Relaxed surfaces of AlInP2 (Pna21)

Miller indices refer to the conventional cell with roughly a = 6.9 Å, b = 8.0 Å, c = 6.6 Å. A slab's termination, or an adsorbate's site, needn't be the most stable one. Unless it was free, the lattice is the bulk crystal's, which may come from another functional.

A (100) slab (8 Al, 8 In and 16 P atoms), relaxed in r2SCAN+rVV10:
32
Lattice="6.5799 0 0 0 8.005 0 0 0 26.0284" pbc="T T F"
P 5.958 6.914 6.972
P 5.717 3.1 7.104
In 3.632 6.974 7.699
Al 3.585 3.032 7.821
In 6.476 1.005 8.324
P 2.307 4.914 8.306
Al 6.459 5.006 8.272
P 2.49 1.087 8.504
P 5.808 5.096 10.587
In 3.254 4.998 10.734
P 5.618 0.906 10.764
Al 3.249 1.001 10.775
Al 6.512 6.998 11.806
P 2.309 7.101 11.792
In 6.519 3.008 11.86
P 2.495 2.9 11.963
P 5.785 6.903 14.066
Al 3.222 2.996 14.222
P 5.599 3.098 14.236
In 3.229 7.011 14.169
In 6.544 0.995 15.294
P 2.328 4.909 15.264
Al 6.539 5.004 15.254
P 2.518 1.093 15.441
P 5.78 5.09 17.525
P 5.597 0.911 17.723
In 3.186 5.008 17.705
Al 3.169 1.004 17.756
Al 0.295 7.035 18.208
In 0.342 2.971 18.329
P 2.427 7.103 18.924
P 2.668 2.912 19.056

A (010) slab (8 Al, 8 In and 16 P atoms), relaxed in r2SCAN+rVV10:
32
Lattice="6.5799 0 0 0 6.9131 0 0 0 28.5475" pbc="T T F"
P 5.899 6.369 6.995
P 2.373 3.819 7.184
Al 0.211 4.382 7.729
In 3.541 5.962 7.677
In 6.554 0.587 9.185
Al 3.215 2.926 9.194
P 5.617 2.964 9.164
P 2.529 0.657 9.373
P 2.52 4.108 11.149
In 6.543 4.053 11.304
Al 3.251 6.365 11.292
P 5.629 6.434 11.344
P 2.329 0.488 13.191
In 3.253 2.858 13.246
Al 6.538 0.542 13.263
P 5.803 2.79 13.385
P 5.803 6.246 15.162
Al 6.538 3.999 15.284
In 3.253 6.315 15.301
P 2.329 3.945 15.356
In 6.543 0.596 17.243
P 5.629 2.978 17.204
Al 3.251 2.909 17.255
P 2.52 0.651 17.398
P 2.529 4.113 19.175
In 6.554 4.043 19.362
Al 3.215 6.382 19.354
P 5.617 6.42 19.383
Al 0.211 0.925 20.818
In 3.541 2.505 20.87
P 2.373 0.362 21.364
P 5.899 2.912 21.553

A (110) slab (8 Al, 8 In and 16 P atoms), relaxed in r2SCAN+rVV10 with the first 12 atoms held:
32
Lattice="6.5799 0 0 0 10.5769 0 0 0 23.9215" pbc="T T F"
Al 3.291 2.629 10.247
P 5.661 2.745 10.227
P 2.371 8.672 10.967
Al 0.001 8.635 11.079
P 5.847 6.409 11.404
In 3.296 6.366 11.519
In 0.006 1.862 12.428
P 2.557 1.983 12.402
P 5.847 10.033 12.842
In 3.296 10.153 12.816
In 0.006 5.649 13.725
P 2.557 5.606 13.84
P 2.671 8.168 7.017
P 5.945 5.364 7.481
In 0.346 7.644 7.674
In 3.608 6.057 7.96
P 2.713 1.203 8.441
In 0.335 0.99 8.943
Al 3.237 9.523 8.887
P 5.652 9.394 9.013
Al 6.564 4.885 9.707
P 2.376 4.757 9.765
Al 3.259 3.36 14.23
P 5.66 3.337 14.293
Al 3.626 7.315 14.995
Al 6.515 9.296 15.042
P 2.364 9.264 15.068
P 5.786 7.145 15.624
Al 0.274 2.108 15.874
In 3.586 0.583 16.24
P 2.422 2.773 16.349
P 5.965 0.21 16.803

A (120) slab (12 Al, 12 In and 24 P atoms), relaxed in r2SCAN+rVV10:
48
Lattice="6.5799 0 0 0 15.9764 0 0 0 22.6773" pbc="T T F"
P 2.412 15.947 6.926
P 2.637 4.13 7.033
P 2.413 11.832 7.105
P 2.639 8.003 7.21
In 0.324 3.998 7.802
In 0.28 8.028 7.816
Al 0.279 11.968 7.82
Al 0.333 15.924 7.8
In 3.175 1.971 8.287
In 3.151 13.944 8.305
P 5.764 13.963 8.338
Al 3.17 6.012 8.36
Al 3.153 9.995 8.37
P 5.578 10.113 8.405
P 5.764 1.857 8.52
P 5.578 5.997 8.591
P 2.298 5.95 10.594
P 2.309 1.856 10.737
P 2.486 10.099 10.678
Al 6.511 1.96 10.803
Al 6.5 5.944 10.805
In 6.506 9.993 10.841
P 2.498 13.995 10.828
In 6.516 14.006 10.839
In 3.226 3.942 11.838
P 5.788 3.953 11.85
In 3.216 7.955 11.837
Al 3.221 0.012 11.874
P 5.599 0.116 11.94
Al 3.21 12.005 11.872
P 5.776 7.849 11.999
P 5.588 11.998 12.083
P 2.288 11.951 14.086
P 2.474 0.115 14.157
P 2.474 3.985 14.339
P 2.288 7.835 14.272
Al 6.443 7.953 14.307
Al 6.46 11.936 14.318
In 6.465 0.001 14.39
In 6.441 4.004 14.373
Al 3.623 2.024 14.878
Al 3.569 5.98 14.857
In 3.569 9.92 14.862
In 3.614 13.951 14.876
P 5.929 9.945 15.468
P 5.703 6.117 15.572
P 5.927 13.818 15.644
P 5.702 2.001 15.752

A (210) slab (16 Al, 16 In and 32 P atoms), relaxed in r2SCAN+rVV10 with the first 24 atoms held:
64
Lattice="6.5799 0 0 0 17.4387 0 0 0 26.4552" pbc="T T F"
P 5.847 12.929 11.077
In 3.296 13.052 11.088
In 0.006 15.349 11.404
P 2.557 15.472 11.415
P 5.847 2.555 11.791
In 3.296 2.479 11.888
Al 0.001 4.776 12.149
P 2.371 4.845 12.053
Al 3.291 9.385 12.727
P 5.661 9.502 12.743
P 2.371 11.549 12.923
Al 0.001 11.666 12.938
Al 3.291 16.276 13.517
P 5.661 16.207 13.613
In 0.006 1.134 13.777
P 2.557 1.058 13.874
P 5.847 5.58 14.25
In 3.296 5.703 14.262
In 0.006 8 14.577
P 2.557 8.123 14.589
P 5.847 12.645 14.965
In 3.296 12.569 15.062
P 2.371 14.934 15.226
Al 0.001 14.866 15.322
P 5.701 13.324 7.086
P 2.637 15.889 7.375
P 5.945 2.746 7.735
Al 3.553 13.811 7.706
In 0.243 15.402 7.838
P 2.651 5.523 8.094
In 3.593 3.222 8.369
P 5.966 9.803 8.425
In 0.307 4.882 8.608
P 2.332 12.171 8.841
Al 6.485 12.049 8.92
In 3.621 10.018 9.099
Al 3.276 16.709 9.49
P 5.662 16.859 9.551
P 2.377 1.456 9.726
Al 6.569 1.608 9.705
Al 3.284 6.154 10.277
P 5.672 6.147 10.435
In 6.572 8.555 10.536
P 2.551 8.386 10.697
P 5.65 2.17 15.925
Al 3.268 1.964 15.973
P 2.376 4.172 16.11
Al 6.572 4.347 16.173
Al 3.253 8.893 16.753
P 5.65 8.858 16.808
In 6.559 11.238 17.018
P 2.551 11.148 17.052
In 0.34 0.532 17.336
P 5.816 15.693 17.43
In 3.219 15.86 17.497
In 3.534 5.606 17.839
P 2.684 0.861 17.962
Al 0.251 7.228 17.978
P 5.933 5.139 18.299
P 2.413 7.692 18.594
Al 3.52 12.57 18.638
Al 0.254 14.074 18.785
P 5.7 12.141 19.24
P 2.422 14.406 19.449

A (320) slab (24 Al, 24 In and 48 P atoms), relaxed in r2SCAN+rVV10:
96
Lattice="6.5799 0 0 0 27.7107 0 0 0 24.5736" pbc="T T F"
P 5.873 24.742 7.018
P 2.351 27.248 6.995
P 5.636 4.042 7.116
P 2.351 6.305 7.064
P 5.901 17.663 7.101
P 5.658 10.794 7.202
P 2.603 13.368 7.214
P 2.608 20.466 7.151
Al 0.171 5.959 7.72
In 0.21 12.942 7.738
In 3.555 18.215 7.698
In 0.271 19.875 7.747
In 3.506 25.147 7.677
Al 0.231 26.725 7.714
Al 3.46 4.429 7.764
Al 3.504 11.334 7.788
P 2.317 9.85 9.135
In 3.21 0.537 9.176
In 6.503 2.894 9.213
In 3.223 7.465 9.16
P 5.794 7.527 9.166
Al 6.5 9.799 9.159
Al 3.241 14.42 9.221
P 2.338 16.614 9.246
Al 6.531 16.747 9.181
Al 3.233 21.347 9.246
P 5.785 0.434 9.279
P 2.494 2.988 9.333
P 5.625 14.559 9.298
In 6.532 23.702 9.253
P 5.619 21.325 9.427
P 2.511 23.605 9.443
P 5.804 17.931 11.137
P 5.798 10.821 11.207
P 2.325 20.237 11.151
P 2.314 26.995 11.242
Al 3.229 4.04 11.343
In 6.525 6.351 11.34
In 3.238 10.941 11.279
In 6.532 13.277 11.334
P 2.513 13.401 11.261
In 3.242 17.851 11.306
Al 6.526 20.191 11.309
P 5.606 24.94 11.311
Al 6.517 27.124 11.308
P 5.606 3.969 11.369
P 2.504 6.3 11.357
Al 3.23 24.814 11.366
In 3.235 0.547 13.234
P 5.794 0.599 13.217
P 2.316 2.929 13.204
Al 6.519 2.858 13.231
Al 6.52 9.795 13.208
In 3.242 21.332 13.24
Al 3.227 7.485 13.266
P 5.604 7.614 13.332
P 2.316 9.669 13.263
Al 3.236 14.418 13.264
In 6.532 16.758 13.268
P 5.803 21.209 13.312
In 6.528 23.669 13.294
P 5.615 14.373 13.423
P 2.514 16.678 13.436
P 2.508 23.788 13.367
P 5.8 11.005 15.13
P 2.329 13.284 15.146
P 5.784 3.91 15.241
P 2.495 6.465 15.295
In 3.242 10.907 15.321
Al 6.523 13.263 15.327
P 5.628 17.995 15.328
P 2.335 20.05 15.275
In 3.213 4.004 15.361
In 6.5 6.362 15.398
Al 3.241 17.862 15.393
Al 6.531 20.189 15.352
Al 3.21 24.81 15.414
P 5.607 24.759 15.439
P 2.504 27.083 15.407
In 6.513 27.144 15.414
Al 0.17 2.47 16.81
In 3.561 14.734 16.826
In 3.5 21.667 16.836
Al 0.214 23.275 16.786
Al 3.461 0.94 16.854
Al 3.52 7.885 16.86
In 0.216 9.462 16.896
In 0.265 16.394 16.875
P 5.898 14.143 17.423
P 5.893 21.241 17.36
P 2.368 23.816 17.372
P 5.641 0.594 17.509
P 2.346 2.856 17.457
P 2.611 16.946 17.473
P 5.641 7.361 17.579
P 2.583 9.868 17.556

A (110) slab (16 Al, 16 In and 32 P atoms), relaxed in r2SCAN+rVV10:
64
Lattice="6.5799 0 0 0 21.1538 0 0 0 25.2441" pbc="T T F"
P 2.606 18.72 6.997
P 5.878 15.948 7.478
In 0.283 18.225 7.69
In 3.537 16.619 7.967
P 2.636 1.167 8.393
P 2.582 11.743 8.401
P 5.64 9.215 8.898
Al 3.173 20.079 8.858
In 0.277 0.976 8.967
In 0.19 11.427 9.001
P 5.584 19.966 9.042
Al 3.479 9.852 9.349
P 2.386 4.782 9.503
Al 6.512 15.432 9.688
P 2.318 15.318 9.776
Al 3.14 2.646 10.161
P 5.568 2.758 10.198
Al 3.22 13.16 10.17
P 5.604 13.309 10.225
Al 0.258 4.708 10.275
P 2.304 8.628 10.947
P 2.304 19.251 10.934
Al 6.479 8.629 11.017
Al 6.504 19.204 11.116
In 3.229 6.255 11.356
P 5.776 16.965 11.38
P 5.795 6.397 11.474
In 3.213 16.943 11.549
In 6.514 1.874 12.445
P 2.5 2.019 12.388
P 2.483 12.557 12.373
In 6.494 12.429 12.474
In 3.224 10.142 12.799
In 3.205 20.74 12.77
P 5.79 9.996 12.856
P 5.773 20.612 12.871
In 6.503 16.226 13.695
P 2.505 5.618 13.77
In 6.519 5.761 13.888
P 2.486 16.204 13.865
Al 3.214 13.965 14.128
Al 3.189 3.387 14.228
P 5.594 3.388 14.297
P 5.594 13.918 14.31
Al 3.548 7.307 14.969
P 2.278 9.257 15.046
P 2.314 19.861 15.02
Al 6.43 9.369 15.083
Al 6.51 20.009 15.074
P 5.608 17.851 15.468
Al 3.222 17.738 15.557
P 5.676 7.234 15.741
Al 0.189 2.163 15.895
In 3.48 0.588 16.243
P 2.294 13.203 16.202
P 2.35 2.801 16.346
In 3.567 11.04 16.277
Al 6.463 13.09 16.386
P 5.872 0.272 16.843
P 5.926 10.848 16.851
In 0.247 16.55 17.277
In 3.573 14.944 17.554
P 2.588 17.221 17.766
P 5.896 14.45 18.247

A (210) slab (32 Al, 32 In and 64 P atoms), relaxed in r2SCAN+rVV10:
128
Lattice="6.5799 0 0 0 34.8775 0 0 0 27.2449" pbc="T T F"
P 5.661 31.438 6.998
P 2.361 33.695 7.214
Al 3.497 31.765 7.677
P 5.667 3.266 7.841
Al 0.182 33.268 7.823
P 5.651 20.684 7.863
P 2.611 5.822 8.138
P 2.58 23.237 8.162
Al 3.512 3.737 8.479
P 5.912 10.107 8.513
Al 3.504 21.161 8.497
P 5.915 27.534 8.472
In 0.218 5.342 8.613
In 0.184 22.759 8.635
P 2.615 12.879 8.877
In 6.468 29.97 8.931
P 2.479 30.155 9.044
In 3.582 27.878 9.137
In 3.563 10.582 9.165
P 5.911 17.149 9.193
In 0.274 12.235 9.409
In 3.228 34.619 9.422
P 5.799 34.681 9.42
P 2.285 19.528 9.642
P 2.324 2.114 9.657
Al 6.508 2.06 9.675
Al 6.441 19.395 9.681
In 3.576 17.377 9.905
Al 3.249 6.639 10.252
P 5.634 6.772 10.345
Al 3.228 24.061 10.266
P 5.61 24.225 10.346
P 2.347 8.817 10.523
Al 6.54 8.959 10.474
P 2.31 26.235 10.546
Al 6.509 26.429 10.456
Al 3.249 13.512 11.055
P 5.633 13.497 11.238
P 5.607 30.895 11.199
Al 3.23 30.99 11.163
In 6.533 15.904 11.3
In 6.522 33.261 11.433
P 2.508 15.735 11.5
P 2.501 33.218 11.476
P 5.806 2.844 11.826
P 5.789 20.269 11.833
In 3.246 2.951 11.911
In 3.227 20.418 11.908
In 6.542 5.27 12.223
P 2.522 5.396 12.165
In 6.507 22.701 12.211
P 2.491 22.843 12.19
P 5.785 27.345 12.544
P 5.813 9.911 12.552
In 3.252 9.81 12.71
In 3.232 27.246 12.719
P 2.333 12.198 12.821
P 2.298 29.62 12.841
Al 6.5 29.571 12.931
Al 6.532 12.141 12.97
Al 3.243 16.707 13.547
P 5.612 16.847 13.505
Al 3.213 34.167 13.525
P 5.59 34.314 13.547
P 2.322 1.464 13.74
Al 6.533 1.604 13.698
P 2.3 18.875 13.698
Al 6.503 19.022 13.72
Al 3.242 6.17 14.275
Al 3.21 23.618 14.314
P 5.623 6.113 14.424
P 5.588 23.569 14.404
In 6.542 8.501 14.535
In 6.522 25.943 14.526
P 2.523 8.4 14.693
P 2.495 25.843 14.7
In 3.252 13.041 15.022
In 3.217 30.487 15.034
P 5.812 12.915 15.08
P 5.781 30.346 15.055
In 6.536 15.361 15.334
In 6.517 32.771 15.337
P 2.516 15.468 15.419
P 2.499 32.92 15.412
P 5.797 2.576 15.744
In 3.232 19.928 15.812
P 5.791 19.971 15.769
In 3.243 2.408 15.945
P 2.343 4.814 16.007
P 2.317 22.294 16.046
Al 6.52 22.199 16.082
Al 6.539 4.799 16.19
P 5.637 9.495 16.722
P 5.6 26.954 16.699
Al 3.25 9.352 16.771
Al 3.219 26.759 16.789
P 2.344 11.54 16.9
P 2.32 28.964 16.899
Al 6.539 11.672 16.993
Al 6.518 29.128 16.979
In 0.286 0.934 17.34
P 5.614 16.197 17.588
Al 3.218 16.251 17.57
P 5.575 33.661 17.603
Al 3.151 33.794 17.564
In 3.564 6.076 17.836
P 2.509 18.508 17.825
In 6.518 18.57 17.823
P 2.621 1.162 18.052
In 0.273 7.729 18.08
In 0.292 25.311 18.108
P 5.768 23.034 18.201
In 3.178 23.219 18.314
P 5.905 5.432 18.368
In 3.508 12.969 18.632
In 3.474 30.429 18.61
P 2.622 8.204 18.732
Al 0.214 32.027 18.748
Al 0.222 14.575 18.766
P 2.625 25.655 18.773
P 5.901 12.49 19.107
P 5.87 29.951 19.083
P 2.377 15.045 19.404
Al 3.472 19.921 19.422
P 2.361 32.505 19.382
Al 0.207 21.424 19.568
P 5.651 19.493 20.031
P 2.371 21.75 20.247
